Relaxed structures: C2/m NbAs2(001) on P-43m Cu3NbS4(110)

8 cells of NbAs2(001) on 3 of Cu3NbS4(110), with [100] along [1-11]; the film is strained by +0.8% and −2.0% in the plane and +0.5% along its normal. The learned potential PET-MAD placed the film on the substrate, for up to three pairs of terminations. DFT then relaxed up to 6 Å on each side of the interface, with the rest of the substrate held and the rest of the film rigid, and the same atoms of each slab alone.

The interface (64 As, 45 Cu, 47 Nb and 60 S atoms), relaxed in r2SCAN+rVV10:
216
Lattice="5.4478 7.7043 0 -10.8955 7.7043 0 0 0 44.8" pbc="T T F"
S -1.273 4.192 6.558
S -6.721 11.896 6.558
S -1.273 11.896 6.558
Cu -7.93 5.982 6.998
Cu -2.482 5.982 6.998
Cu 2.966 5.982 6.998
S 1.358 2.036 8.448
Nb -2.711 3.847 8.38
S -4.089 9.74 8.448
S 1.358 9.74 8.448
Nb -8.159 11.551 8.38
Nb -2.711 11.551 8.38
Cu -5.435 3.937 8.483
Cu 0.012 3.936 8.483
Cu -5.435 11.641 8.483
S -4.048 5.806 8.555
S 1.399 5.806 8.555
S -4.048 13.51 8.555
S -1.413 3.815 10.3
S -6.861 11.519 10.3
S -1.413 11.519 10.3
Cu -2.681 5.737 10.407
Cu 2.767 5.737 10.407
S -6.837 7.705 10.418
S -1.389 7.705 10.418
S 4.059 7.705 10.418
Cu -8.23 9.633 10.351
Cu -2.782 9.633 10.351
Cu 2.665 9.633 10.351
Cu -2.681 13.441 10.407
Cu 0 0 12.3
S -4.059 5.817 12.3
S 1.389 5.817 12.3
Nb -8.172 7.704 12.3
Cu -5.448 7.704 12.3
Nb -2.724 7.704 12.3
Cu 0 7.704 12.3
Nb 2.724 7.704 12.3
S -9.506 9.592 12.3
S -4.059 9.592 12.3
S 1.389 9.592 12.3
S -4.059 13.521 12.3
Cu -2.724 1.926 14.226
Cu -8.172 5.778 14.226
Cu -2.724 5.778 14.226
Cu 2.724 5.778 14.226
S -6.837 7.704 14.188
S -1.389 7.704 14.188
S 4.059 7.704 14.188
Cu -8.172 9.63 14.226
Cu -2.724 9.63 14.226
S -1.389 3.852 14.265
S -6.837 11.556 14.265
S -1.389 11.556 14.265
S 1.389 1.965 16.152
Cu -5.448 3.852 16.152
Nb -2.724 3.852 16.152
Cu 0 3.852 16.152
Nb 2.724 3.852 16.152
S -4.059 5.74 16.152
S 1.389 5.74 16.152
S -4.059 9.669 16.152
S 1.389 9.669 16.152
Cu -5.448 11.556 16.152
Nb -2.724 11.556 16.152
S -4.059 13.444 16.152
S -1.389 3.852 18.04
S -6.837 11.556 18.04
S -1.389 11.556 18.04
Cu -2.724 1.926 18.078
Cu -8.172 5.778 18.078
Cu -2.724 5.778 18.078
Cu 2.724 5.778 18.078
S -6.837 7.704 18.117
S -1.389 7.704 18.117
S 4.059 7.704 18.117
Cu -8.172 9.63 18.078
Cu -2.724 9.63 18.078
Cu 0 0 20.005
S -4.059 5.817 20.005
S 1.389 5.817 20.005
Nb -8.172 7.704 20.005
Cu -5.448 7.704 20.005
Nb -2.724 7.704 20.005
Cu 0 7.704 20.005
Nb 2.724 7.704 20.005
S -9.506 9.592 20.005
S -4.059 9.592 20.005
S 1.389 9.592 20.005
S -4.059 13.521 20.005
Cu 2.853 5.637 21.834
Cu -2.688 5.741 21.795
S 4.174 7.555 21.836
S -1.329 7.627 21.856
S -6.909 7.742 21.946
Cu -8.31 9.654 21.949
S -6.839 11.468 22.008
Cu -2.744 9.423 22.068
Cu -2.897 13.591 22.064
S -1.661 3.846 22.332
S -2.126 11.503 22.468
Cu -1.79 1.756 22.934
S -4.474 6.074 23.265
Cu -5.718 4.254 23.522
Cu 0.098 4.007 23.771
S 1.68 5.796 23.846
S 1.153 1.986 23.868
Nb -8.108 11.395 23.99
Nb -2.918 4.529 24.271
Cu -5.515 12.118 24.293
S -3.985 13.726 24.259
Cu -6.63 6.38 24.359
S -2.876 8.829 24.56
S -6.103 9.97 24.803
S 0.804 10.556 24.786
Cu 3.689 6.202 24.926
S 3.398 8.554 24.921
Nb -2.748 11.621 24.853
S -0.996 5.868 24.974
Cu -4.154 6.992 25.243
Nb -5.755 4.609 26.436
Nb 1.079 5.595 26.389
Nb -0.191 0.835 26.454
Nb -2.956 2.628 26.546
Nb -8.347 6.441 26.501
Nb -1.674 7.639 26.508
Nb -4.299 9.606 26.502
Nb -6.982 11.458 26.587
As -3.177 5.363 27.042
As -5.888 7.222 26.97
As -8.56 9.18 27.017
As -0.399 3.412 27.102
As 0.891 8.171 27.091
As -1.805 10.24 27.114
As -4.445 12.104 27.148
As 3.735 6.362 27.261
As 2.128 4.202 28.516
As 0.802 10.908 28.548
As -4.625 14.781 28.516
As -0.563 6.102 28.554
As -3.316 8.051 28.559
As 3.576 8.981 28.585
As -6.01 9.965 28.618
As -1.911 12.832 28.583
Nb 0.631 1.972 29.147
Nb -2.1 3.905 29.13
Nb -4.851 5.82 29.134
Nb -7.55 7.779 29.147
Nb 1.944 6.801 29.164
Nb -0.751 8.71 29.165
Nb -3.491 10.659 29.197
Nb -6.191 12.58 29.212
As -2.991 5.559 31.042
As -5.701 7.484 31.043
As -0.257 3.622 31.051
As 3.813 6.535 31.071
As 1.091 8.448 31.057
As -8.425 9.405 31.056
As -1.615 10.376 31.065
As -4.341 12.316 31.083
As -0.219 0.814 31.428
As -2.942 2.74 31.428
As -5.666 4.666 31.428
As 1.143 5.629 31.428
As -8.39 6.592 31.428
As -1.58 7.555 31.428
As -4.304 9.481 31.428
As -7.028 11.407 31.428
Nb -1.085 2.464 33.317
Nb -3.809 4.39 33.317
Nb 3.001 5.353 33.317
Nb -6.533 6.316 33.317
Nb 0.277 7.279 33.317
Nb -9.256 8.242 33.317
Nb -2.447 9.205 33.317
Nb -5.171 11.131 33.317
As 1.452 3.165 33.885
As -1.272 5.091 33.885
As -3.996 7.017 33.885
As 2.814 7.98 33.885
As -6.72 8.943 33.885
As 0.09 9.906 33.885
As -2.634 11.832 33.885
As -5.358 13.758 33.885
As -0.009 1.095 35.446
As -2.733 3.021 35.446
As -5.457 4.947 35.446
As 1.353 5.91 35.446
As -8.181 6.874 35.446
As -1.371 7.837 35.446
As -4.095 9.763 35.446
As -6.819 11.689 35.446
Nb -0.199 3.716 35.967
Nb -2.922 5.642 35.967
Nb 3.887 6.605 35.967
Nb -5.646 7.568 35.967
Nb 1.163 8.531 35.967
Nb -8.37 9.494 35.967
Nb -1.561 10.457 35.967
Nb -4.284 12.383 35.967
As 1.62 3.399 37.997
As -1.103 5.325 37.997
As -3.827 7.251 37.997
As 2.982 8.214 37.997
As -6.551 9.177 37.997
As 0.259 10.14 37.997
As -2.465 12.066 37.997
As -5.189 13.992 37.997
As -0.734 2.956 38.447
As -3.458 4.882 38.447
As 3.352 5.845 38.447
As -6.182 6.808 38.447
As 0.628 7.771 38.447
As -8.906 8.734 38.447
As -2.096 9.697 38.447
As -4.82 11.623 38.447

The strained slab of C2/m NbAs2(001) alone (64 As and 32 Nb atoms), relaxed in r2SCAN+rVV10:
96
Lattice="5.4478 7.7043 0 -10.8955 7.7043 0 0 0 25.6" pbc="T T F"
As -1.002 2.751 6.966
As -3.727 4.675 6.966
As 3.084 5.64 6.966
As -6.451 6.604 6.966
As 0.359 7.565 6.965
As -9.174 8.529 6.965
As -2.359 9.489 6.965
As -5.085 11.415 6.966
Nb 0.487 4.851 7.332
Nb -2.239 6.777 7.332
Nb 4.572 7.741 7.332
Nb -4.961 8.704 7.332
Nb 1.848 9.666 7.332
Nb -7.686 10.63 7.332
Nb -0.877 11.594 7.332
Nb -3.6 13.519 7.332
As 2.091 4.232 9.187
As -0.633 6.158 9.186
As -3.357 8.085 9.187
As 3.453 9.048 9.187
As -6.081 10.011 9.187
As 0.729 10.973 9.186
As -1.995 12.9 9.187
As -4.719 14.826 9.187
Nb 0.587 2.105 9.319
Nb -2.137 4.031 9.319
Nb -4.861 5.957 9.319
Nb 1.949 6.92 9.319
Nb -7.585 7.883 9.319
Nb -0.775 8.846 9.319
Nb -3.499 10.772 9.319
Nb -6.223 12.698 9.319
As -0.339 3.684 11.27
As -3.063 5.61 11.27
As 3.747 6.573 11.27
As -5.787 7.536 11.27
As 1.023 8.499 11.27
As -8.511 9.462 11.27
As -1.701 10.425 11.27
As -4.425 12.351 11.27
As -0.277 0.89 11.66
As -3.001 2.817 11.66
As -5.725 4.743 11.66
As 1.085 5.706 11.66
As -8.449 6.669 11.66
As -1.639 7.632 11.66
As -4.363 9.558 11.66
As -7.087 11.484 11.66
Nb -1.144 2.54 13.549
Nb -3.868 4.466 13.549
Nb 2.942 5.429 13.549
Nb -6.591 6.392 13.549
Nb 0.218 7.355 13.549
Nb -9.315 8.319 13.549
Nb -2.506 9.281 13.549
Nb -5.229 11.208 13.549
As 1.393 3.241 14.117
As -1.331 5.168 14.117
As -4.055 7.093 14.117
As 2.755 8.057 14.117
As -6.778 9.02 14.117
As 0.031 9.983 14.117
As -2.693 11.909 14.117
As -5.417 13.835 14.117
As -0.068 1.172 15.678
As -2.792 3.098 15.678
As -5.516 5.024 15.678
As 1.294 5.987 15.678
As -8.239 6.95 15.678
As -1.43 7.913 15.678
As -4.154 9.839 15.678
As -6.878 11.765 15.678
Nb -0.257 3.792 16.199
Nb -2.981 5.718 16.199
Nb 3.829 6.681 16.199
Nb -5.705 7.644 16.199
Nb 1.105 8.607 16.199
Nb -8.429 9.57 16.199
Nb -1.619 10.534 16.199
Nb -4.343 12.46 16.199
As 1.562 3.475 18.229
As -1.162 5.401 18.229
As -3.886 7.327 18.229
As 2.924 8.29 18.229
As -6.61 9.253 18.229
As 0.2 10.216 18.229
As -2.524 12.143 18.229
As -5.248 14.069 18.229
As -0.793 3.032 18.679
As -3.517 4.958 18.679
As 3.293 5.921 18.679
As -6.24 6.884 18.679
As 0.569 7.847 18.679
As -8.964 8.81 18.679
As -2.155 9.773 18.679
As -4.879 11.699 18.679

The interface (64 As, 45 Cu, 47 Nb and 60 S atoms), relaxed in r2SCAN+rVV10:
216
Lattice="5.4478 7.7043 0 -10.8955 7.7043 0 0 0 46.08" pbc="T T F"
S -1.273 4.192 6.777
S -6.721 11.896 6.777
S -1.273 11.896 6.777
Cu -7.93 5.982 7.216
Cu -2.482 5.982 7.216
Cu 2.966 5.982 7.216
Nb -2.711 3.847 8.599
Nb -8.159 11.551 8.599
Nb -2.711 11.551 8.599
S 1.358 2.036 8.667
Cu -5.435 3.937 8.701
Cu 0.012 3.936 8.701
S -4.089 9.74 8.667
S 1.358 9.74 8.667
Cu -5.435 11.641 8.701
S -4.048 5.806 8.774
S 1.399 5.806 8.774
S -4.048 13.51 8.774
S -1.413 3.815 10.519
S -6.861 11.519 10.519
S -1.413 11.519 10.519
Cu -2.681 5.737 10.626
Cu 2.767 5.737 10.626
S -6.837 7.705 10.636
S -1.389 7.705 10.636
S 4.059 7.705 10.636
Cu -8.23 9.633 10.569
Cu -2.782 9.633 10.569
Cu 2.665 9.633 10.569
Cu -2.681 13.441 10.626
Cu 0 0 12.519
S -4.059 5.817 12.519
S 1.389 5.817 12.519
Nb -8.172 7.704 12.519
Cu -5.448 7.704 12.519
Nb -2.724 7.704 12.519
Cu 0 7.704 12.519
Nb 2.724 7.704 12.519
S -9.506 9.592 12.519
S -4.059 9.592 12.519
S 1.389 9.592 12.519
S -4.059 13.521 12.519
Cu -2.724 1.926 14.445
Cu -8.172 5.778 14.445
Cu -2.724 5.778 14.445
Cu 2.724 5.778 14.445
S -6.837 7.704 14.406
S -1.389 7.704 14.406
S 4.059 7.704 14.406
Cu -8.172 9.63 14.445
Cu -2.724 9.63 14.445
S -1.389 3.852 14.484
S -6.837 11.556 14.484
S -1.389 11.556 14.484
S 1.389 1.965 16.371
Cu -5.448 3.852 16.371
Nb -2.724 3.852 16.371
Cu 0 3.852 16.371
Nb 2.724 3.852 16.371
S -4.059 5.74 16.371
S 1.389 5.74 16.371
S -4.059 9.669 16.371
S 1.389 9.669 16.371
Cu -5.448 11.556 16.371
Nb -2.724 11.556 16.371
S -4.059 13.444 16.371
Cu -2.724 1.926 18.297
S -1.389 3.852 18.259
Cu -8.172 5.778 18.297
Cu -2.724 5.778 18.297
Cu 2.724 5.778 18.297
S -6.837 7.704 18.336
S -1.389 7.704 18.336
S 4.059 7.704 18.336
Cu -8.172 9.63 18.297
Cu -2.724 9.63 18.297
S -6.837 11.556 18.259
S -1.389 11.556 18.259
Cu 0 0 20.223
S -4.059 5.817 20.223
S 1.389 5.817 20.223
Nb -8.172 7.704 20.223
Cu -5.448 7.704 20.223
Nb -2.724 7.704 20.223
Cu 0 7.704 20.223
Nb 2.724 7.704 20.223
S -9.506 9.592 20.223
S -4.059 9.592 20.223
S 1.389 9.592 20.223
S -4.059 13.521 20.223
Cu -7.968 5.693 22.013
S -6.828 7.717 22.101
S -1.413 7.688 22.128
S 4.061 7.703 22.109
Cu -2.742 9.64 22.119
Cu -2.691 1.962 22.221
Cu 2.697 5.723 22.161
Cu -2.792 5.762 22.165
Cu -8.303 9.661 22.238
S -1.375 11.449 22.242
S -1.474 3.905 22.333
S -7.01 11.511 22.277
S -4.155 13.465 23.569
S -4.421 5.608 23.778
S -4.208 9.74 23.816
Cu -5.489 11.635 23.82
Cu 0.012 3.894 24.048
S 1.425 5.764 23.991
S 1.302 2.03 24.094
S 1.49 9.629 24.132
Nb -2.847 11.545 24.062
Cu -0.1 11.25 24.161
Nb -2.811 3.953 24.281
Nb -8.152 11.505 24.432
Cu -3.952 14.149 25.613
Cu 2.722 6.501 25.808
Cu -3.909 6.017 25.866
S -1.668 10.671 25.896
S -1.219 3.783 26.045
S -5.86 11.909 26.085
As -1.526 6.158 26.298
As 4.992 7.43 26.372
As 1.474 8.35 26.504
As -6.987 9.995 26.481
As -4.066 8.282 26.632
As -4.895 4.068 27.034
As 1.7 4.707 26.971
As -7.622 6.144 27.007
Nb -4.707 13.327 28.211
Nb -0.532 4.657 28.349
Nb 3.483 7.554 28.302
Nb -6.013 8.439 28.341
Nb -1.787 11.559 28.336
Nb -3.303 6.605 28.405
Nb 0.79 9.575 28.502
Nb -8.737 10.445 28.463
As -8.581 7.8 28.909
As -4.438 10.743 28.92
As -0.385 2.046 28.988
As -3.086 4.01 29.001
As 0.908 6.866 29.016
As -1.738 8.853 28.961
As -7.215 12.655 29.017
As -5.77 5.932 29.125
As -1.567 6.133 30.432
As -4.326 8.07 30.448
As -7.018 9.962 30.425
As -2.99 12.883 30.392
As -5.676 14.763 30.354
As 1.138 4.208 30.479
As 2.494 9.013 30.46
As -0.278 10.985 30.529
Nb 2.686 6.408 31.032
Nb -2.782 10.267 31.038
Nb -5.482 12.175 31.045
Nb -1.385 3.508 31.077
Nb -4.1 5.442 31.106
Nb -6.87 7.374 31.077
Nb -0.051 8.343 31.074
Nb -9.593 9.282 31.078
As -0.537 1.848 32.957
As -3.261 3.774 32.957
As -5.984 5.7 32.957
As 0.825 6.663 32.957
As -8.708 7.626 32.957
As -1.899 8.589 32.957
As -4.623 10.515 32.957
As -7.347 12.441 32.957
As -0.589 4.702 33.328
As -3.313 6.628 33.328
As 3.497 7.591 33.328
As -6.037 8.554 33.328
As 0.773 9.517 33.328
As -8.761 10.48 33.328
As -1.951 11.443 33.328
As -4.675 13.369 33.328
Nb 0.284 3.037 35.206
Nb -2.44 4.963 35.206
Nb -5.164 6.889 35.206
Nb 1.646 7.852 35.206
Nb -7.887 8.815 35.206
Nb -1.078 9.778 35.206
Nb -3.802 11.704 35.206
Nb -6.526 13.63 35.206
As -2.252 2.34 35.801
As -4.976 4.266 35.801
As 1.834 5.229 35.801
As -7.7 6.192 35.801
As -0.89 7.155 35.801
As -10.424 8.118 35.801
As -3.614 9.081 35.801
As -6.338 11.007 35.801
As -0.788 4.404 37.355
As -3.512 6.33 37.355
As 3.298 7.293 37.355
As -6.236 8.256 37.355
As 0.574 9.219 37.355
As -8.96 10.182 37.355
As -2.15 11.145 37.355
As -4.874 13.071 37.355
Nb -0.605 1.771 37.9
Nb -3.329 3.697 37.9
Nb -6.053 5.623 37.9
Nb 0.757 6.586 37.9
Nb -8.777 7.549 37.9
Nb -1.967 8.512 37.9
Nb -4.691 10.438 37.9
Nb -7.415 12.364 37.9
As 1.257 4.405 39.328
As -1.467 6.331 39.328
As -4.19 8.257 39.328
As 2.619 9.22 39.328
As -6.914 10.183 39.328
As -0.105 11.146 39.328
As -2.828 13.072 39.328
As -5.552 14.998 39.328

The strained slab of C2/m NbAs2(001) alone (64 As and 32 Nb atoms), relaxed in r2SCAN+rVV10:
96
Lattice="5.4478 7.7043 0 -10.8955 7.7043 0 0 0 25.92" pbc="T T F"
As -1.36 6.381 6.639
As -5.628 14.988 6.59
As 0.438 3.067 6.798
As 1.502 8.001 6.806
As -5.133 4.098 7.027
As -7.748 6.061 7.014
As -3.703 9.017 7.014
As -6.462 10.857 7.035
Nb 3.558 7.526 8.344
Nb -0.68 4.754 8.39
Nb -3.228 6.735 8.361
Nb -4.627 13.445 8.369
Nb -5.96 8.664 8.468
Nb 0.768 9.685 8.508
Nb -8.622 10.528 8.49
Nb -1.896 11.539 8.489
As -5.775 6.032 8.883
As -4.426 10.838 8.943
As -0.431 2.018 8.991
As -3.13 4.094 9.013
As 0.91 6.85 9.022
As -8.489 7.91 8.969
As -1.741 8.918 8.994
As -7.151 12.697 9.009
As -5.645 14.826 10.447
As 1.132 4.265 10.454
As -1.637 6.218 10.474
As -4.317 8.086 10.504
As 2.502 9.075 10.457
As -2.978 12.916 10.517
As -7.006 9.982 10.575
As -0.297 11.012 10.591
Nb -1.391 3.574 11.07
Nb -4.13 5.471 11.098
Nb 2.694 6.47 11.077
Nb -6.873 7.393 11.107
Nb -0.035 8.387 11.074
Nb -9.568 9.348 11.059
Nb -2.778 10.273 11.119
Nb -5.507 12.227 11.099
As -0.538 1.883 12.983
As -3.262 3.809 12.983
As -5.986 5.735 12.983
As 0.824 6.699 12.983
As -8.71 7.662 12.983
As -1.9 8.624 12.983
As -4.624 10.551 12.983
As -7.348 12.477 12.983
As -0.59 4.737 13.353
As -3.314 6.663 13.353
As 3.495 7.626 13.353
As -6.038 8.589 13.353
As 0.772 9.553 13.353
As -8.762 10.516 13.353
As -1.952 11.479 13.353
As -4.676 13.405 13.353
Nb 0.283 3.072 15.232
Nb -2.441 4.998 15.232
Nb -5.165 6.924 15.232
Nb 1.645 7.887 15.232
Nb -7.889 8.85 15.232
Nb -1.079 9.813 15.232
Nb -3.803 11.739 15.232
Nb -6.527 13.665 15.232
As -2.253 2.375 15.827
As -4.977 4.301 15.827
As 1.833 5.264 15.827
As -7.701 6.227 15.827
As -0.891 7.19 15.827
As -10.425 8.153 15.827
As -3.615 9.116 15.827
As -6.339 11.042 15.827
As -0.789 4.439 17.381
As -3.513 6.365 17.381
As 3.296 7.328 17.381
As -6.237 8.291 17.381
As 0.573 9.254 17.381
As -8.961 10.217 17.381
As -2.151 11.18 17.381
As -4.875 13.106 17.381
Nb -0.607 1.806 17.926
Nb -3.33 3.732 17.926
Nb -6.054 5.658 17.926
Nb 0.755 6.621 17.926
Nb -8.778 7.584 17.926
Nb -1.969 8.547 17.926
Nb -4.692 10.473 17.926
Nb -7.416 12.399 17.926
As 1.256 4.44 19.354
As -1.468 6.366 19.354
As -4.192 8.292 19.354
As 2.618 9.255 19.354
As -6.915 10.218 19.354
As -0.106 11.181 19.354
As -2.83 13.107 19.354
As -5.554 15.034 19.354

The interface (64 As, 45 Cu, 47 Nb and 60 S atoms), relaxed in r2SCAN+rVV10:
216
Lattice="5.4478 7.7043 0 -10.8955 7.7043 0 0 0 46.08" pbc="T T F"
S -1.273 4.192 6.66
S -6.721 11.896 6.66
S -1.273 11.896 6.66
Cu -7.93 5.982 7.099
Cu -2.482 5.982 7.099
Cu 2.966 5.982 7.099
S 1.358 2.036 8.55
Nb -2.711 3.847 8.482
S -4.089 9.74 8.55
S 1.358 9.74 8.55
Nb -8.159 11.551 8.482
Nb -2.711 11.551 8.482
Cu -5.435 3.937 8.584
Cu 0.012 3.936 8.584
Cu -5.435 11.641 8.584
S -4.048 5.806 8.656
S 1.399 5.806 8.656
S -4.048 13.51 8.656
S -1.413 3.815 10.402
S -6.861 11.519 10.402
S -1.413 11.519 10.402
Cu -2.681 5.737 10.509
Cu 2.767 5.737 10.509
S -6.837 7.705 10.519
S -1.389 7.705 10.519
S 4.059 7.705 10.519
Cu -8.23 9.633 10.452
Cu -2.782 9.633 10.452
Cu 2.665 9.633 10.452
Cu -2.681 13.441 10.509
Cu 0 0 12.402
S -4.059 5.817 12.402
S 1.389 5.817 12.402
Nb -8.172 7.704 12.402
Cu -5.448 7.704 12.402
Nb -2.724 7.704 12.402
Cu 0 7.704 12.402
Nb 2.724 7.704 12.402
S -9.506 9.592 12.402
S -4.059 9.592 12.402
S 1.389 9.592 12.402
S -4.059 13.521 12.402
Cu -2.724 1.926 14.328
Cu -8.172 5.778 14.328
Cu -2.724 5.778 14.328
Cu 2.724 5.778 14.328
S -6.837 7.704 14.289
S -1.389 7.704 14.289
S 4.059 7.704 14.289
Cu -8.172 9.63 14.328
Cu -2.724 9.63 14.328
S -1.389 3.852 14.367
S -6.837 11.556 14.367
S -1.389 11.556 14.367
S 1.389 1.965 16.254
Cu -5.448 3.852 16.254
Nb -2.724 3.852 16.254
Cu 0 3.852 16.254
Nb 2.724 3.852 16.254
S -4.059 5.74 16.254
S 1.389 5.74 16.254
S -4.059 9.669 16.254
S 1.389 9.669 16.254
Cu -5.448 11.556 16.254
Nb -2.724 11.556 16.254
S -4.059 13.444 16.254
S -1.389 3.852 18.142
S -6.837 11.556 18.142
S -1.389 11.556 18.142
Cu -2.724 1.926 18.18
Cu -8.172 5.778 18.18
Cu -2.724 5.778 18.18
Cu 2.724 5.778 18.18
S -6.837 7.704 18.219
S -1.389 7.704 18.219
S 4.059 7.704 18.219
Cu -8.172 9.63 18.18
Cu -2.724 9.63 18.18
Cu 0 0 20.106
S -4.059 5.817 20.106
S 1.389 5.817 20.106
Nb -8.172 7.704 20.106
Cu -5.448 7.704 20.106
Nb -2.724 7.704 20.106
Cu 0 7.704 20.106
Nb 2.724 7.704 20.106
S -9.506 9.592 20.106
S -4.059 9.592 20.106
S 1.389 9.592 20.106
S -4.059 13.521 20.106
Cu -2.719 1.945 22.003
Cu -8.177 5.815 22.05
S -6.838 7.725 21.993
S -1.375 7.72 21.986
S 4.061 7.707 21.994
Cu -8.209 9.652 22.032
Cu -2.71 9.66 21.976
S -1.412 11.605 21.97
S -1.368 3.868 22.077
Cu -2.688 5.787 22.059
Cu 2.725 5.756 22.071
S -6.87 11.547 22.064
Cu -5.415 3.961 23.766
S -4.036 9.675 23.841
S 1.339 9.737 23.833
Cu -5.381 11.546 23.787
S 1.407 2.003 23.942
Cu 0.074 3.88 23.872
Nb -2.703 11.54 23.909
Nb -2.718 3.814 23.962
S -3.982 5.767 24.006
Nb -8.085 11.502 24.049
S -4.035 13.465 23.985
S 1.55 5.746 24.075
S -1.287 11.699 25.66
S -1.275 3.983 25.793
S -6.521 11.676 25.777
Cu 3.087 5.758 25.975
Cu -2.862 13.341 25.992
Cu -2.985 5.475 26.109
As -7.636 7.205 27.616
As -1.026 8.322 27.649
As -3.869 10.116 27.644
As 0.097 0.976 27.662
As -4.775 5.154 27.738
As -1.624 2.687 27.815
As 1.659 6.2 27.754
As -5.243 7.568 28.088
As 1.379 8.62 28.106
As -8.226 9.554 28.062
As 4.173 6.655 28.203
As -6.15 10.868 28.209
As -3.829 12.543 28.242
As -2.435 6.032 28.418
As 0.349 4.071 28.532
As -1.034 10.687 28.461
Nb 1.011 2.14 30.114
Nb -1.645 4.148 30.129
Nb 2.381 7.006 30.126
Nb -7.147 7.922 30.08
Nb -3.042 10.874 30.109
Nb -5.773 12.748 30.069
Nb -4.359 6.053 30.168
Nb -0.327 8.944 30.186
As -1.53 1.484 30.738
As -4.212 3.419 30.739
As 2.588 4.364 30.724
As -6.936 5.333 30.712
As -9.675 7.228 30.708
As -0.134 6.301 30.768
As -2.858 8.238 30.753
As -5.604 10.116 30.759
As 0.017 3.626 32.201
As -2.703 5.555 32.232
As 4.102 6.503 32.175
As -5.448 7.472 32.208
As 1.383 8.432 32.234
As -8.166 9.389 32.167
As -1.351 10.37 32.236
As -4.072 12.299 32.172
Nb 0.204 1.003 32.805
Nb -2.519 2.929 32.805
Nb -5.243 4.855 32.805
Nb 1.566 5.818 32.805
Nb -7.967 6.781 32.805
Nb -1.158 7.744 32.805
Nb -3.882 9.67 32.805
Nb -6.605 11.596 32.805
As -1.637 1.269 34.695
As -4.361 3.195 34.695
As 2.449 4.158 34.695
As -7.085 5.121 34.695
As -0.275 6.084 34.695
As -9.809 7.047 34.695
As -2.999 8.01 34.695
As -5.723 9.936 34.695
As 1.029 2.149 35.084
As -1.695 4.075 35.084
As -4.419 6.001 35.084
As 2.391 6.964 35.084
As -7.143 7.927 35.084
As -0.333 8.89 35.084
As -3.057 10.816 35.084
As -5.781 12.742 35.084
Nb -0.787 2.47 37.035
Nb -3.511 4.396 37.035
Nb 3.299 5.359 37.035
Nb -6.235 6.322 37.035
Nb 0.575 7.285 37.035
Nb -8.959 8.248 37.035
Nb -2.149 9.211 37.035
Nb -4.873 11.137 37.035
As 0.717 4.594 37.188
As -2.007 6.521 37.188
As 4.802 7.483 37.188
As -4.731 8.447 37.188
As 2.079 9.41 37.188
As -7.455 10.373 37.188
As -0.645 11.336 37.188
As -3.369 13.262 37.188
Nb 1.919 3.402 39.087
Nb -0.805 5.328 39.087
Nb -3.529 7.254 39.087
Nb 3.281 8.217 39.087
Nb -6.253 9.18 39.087
Nb 0.557 10.143 39.087
Nb -2.167 12.069 39.087
Nb -4.891 13.995 39.087
As 0.427 1.303 39.433
As -2.296 3.229 39.433
As -5.02 5.155 39.433
As 1.789 6.118 39.433
As -7.744 7.082 39.433
As -0.935 8.045 39.433
As -3.659 9.971 39.433
As -6.382 11.897 39.433

The strained slab of C2/m NbAs2(001) alone (64 As and 32 Nb atoms), relaxed in r2SCAN+rVV10:
96
Lattice="5.4478 7.7043 0 -10.8955 7.7043 0 0 0 25.6" pbc="T T F"
As 0.574 1.488 6.91
As -2.15 3.414 6.911
As -4.874 5.34 6.91
As 1.936 6.303 6.911
As -7.598 7.266 6.91
As -0.788 8.229 6.91
As -3.512 10.156 6.91
As -6.236 12.082 6.911
As 0.206 3.857 7.467
As -2.518 5.783 7.466
As 4.292 6.746 7.466
As -5.242 7.709 7.467
As 1.568 8.672 7.466
As -7.966 9.635 7.466
As -1.156 10.598 7.467
As -3.88 12.524 7.467
Nb 1.05 2.162 9.396
Nb -1.674 4.088 9.396
Nb -4.397 6.014 9.396
Nb 2.412 6.977 9.396
Nb -7.121 7.94 9.396
Nb -0.312 8.903 9.396
Nb -3.035 10.829 9.396
Nb -5.759 12.755 9.396
As -1.491 1.458 9.962
As -4.215 3.384 9.962
As 2.595 4.347 9.962
As -6.939 5.31 9.962
As -0.129 6.273 9.962
As -9.662 7.236 9.962
As -2.853 8.199 9.962
As -5.577 10.125 9.962
As 0.013 3.583 11.476
As -2.711 5.509 11.476
As 4.098 6.472 11.476
As -5.435 7.435 11.476
As 1.375 8.398 11.476
As -8.159 9.361 11.476
As -1.349 10.324 11.476
As -4.073 12.251 11.476
Nb 0.203 0.965 12.05
Nb -2.521 2.891 12.05
Nb -5.245 4.817 12.05
Nb 1.565 5.78 12.05
Nb -7.968 6.743 12.05
Nb -1.159 7.706 12.05
Nb -3.883 9.632 12.05
Nb -6.606 11.558 12.05
As -1.639 1.231 13.94
As -4.362 3.157 13.94
As 2.447 4.12 13.94
As -7.086 5.083 13.94
As -0.277 6.046 13.94
As -9.81 7.009 13.94
As -3 7.972 13.94
As -5.724 9.898 13.94
As 1.028 2.111 14.329
As -1.696 4.037 14.329
As -4.42 5.963 14.329
As 2.39 6.926 14.329
As -7.144 7.889 14.329
As -0.334 8.852 14.329
As -3.058 10.778 14.329
As -5.782 12.704 14.329
Nb -0.788 2.432 16.28
Nb -3.512 4.358 16.28
Nb 3.297 5.321 16.28
Nb -6.236 6.284 16.28
Nb 0.574 7.247 16.28
Nb -8.96 8.21 16.28
Nb -2.15 9.173 16.28
Nb -4.874 11.099 16.28
As 0.715 4.556 16.433
As -2.009 6.483 16.433
As 4.801 7.446 16.433
As -4.732 8.409 16.433
As 2.077 9.372 16.433
As -7.456 10.335 16.433
As -0.647 11.298 16.433
As -3.37 13.224 16.433
Nb 1.918 3.364 18.332
Nb -0.806 5.29 18.332
Nb -3.53 7.216 18.332
Nb 3.28 8.179 18.332
Nb -6.254 9.142 18.332
Nb 0.556 10.105 18.332
Nb -2.168 12.032 18.332
Nb -4.892 13.958 18.332
As 0.426 1.265 18.678
As -2.298 3.192 18.678
As -5.022 5.117 18.678
As 1.788 6.081 18.678
As -7.746 7.044 18.678
As -0.936 8.007 18.678
As -3.66 9.933 18.678
As -6.383 11.859 18.678
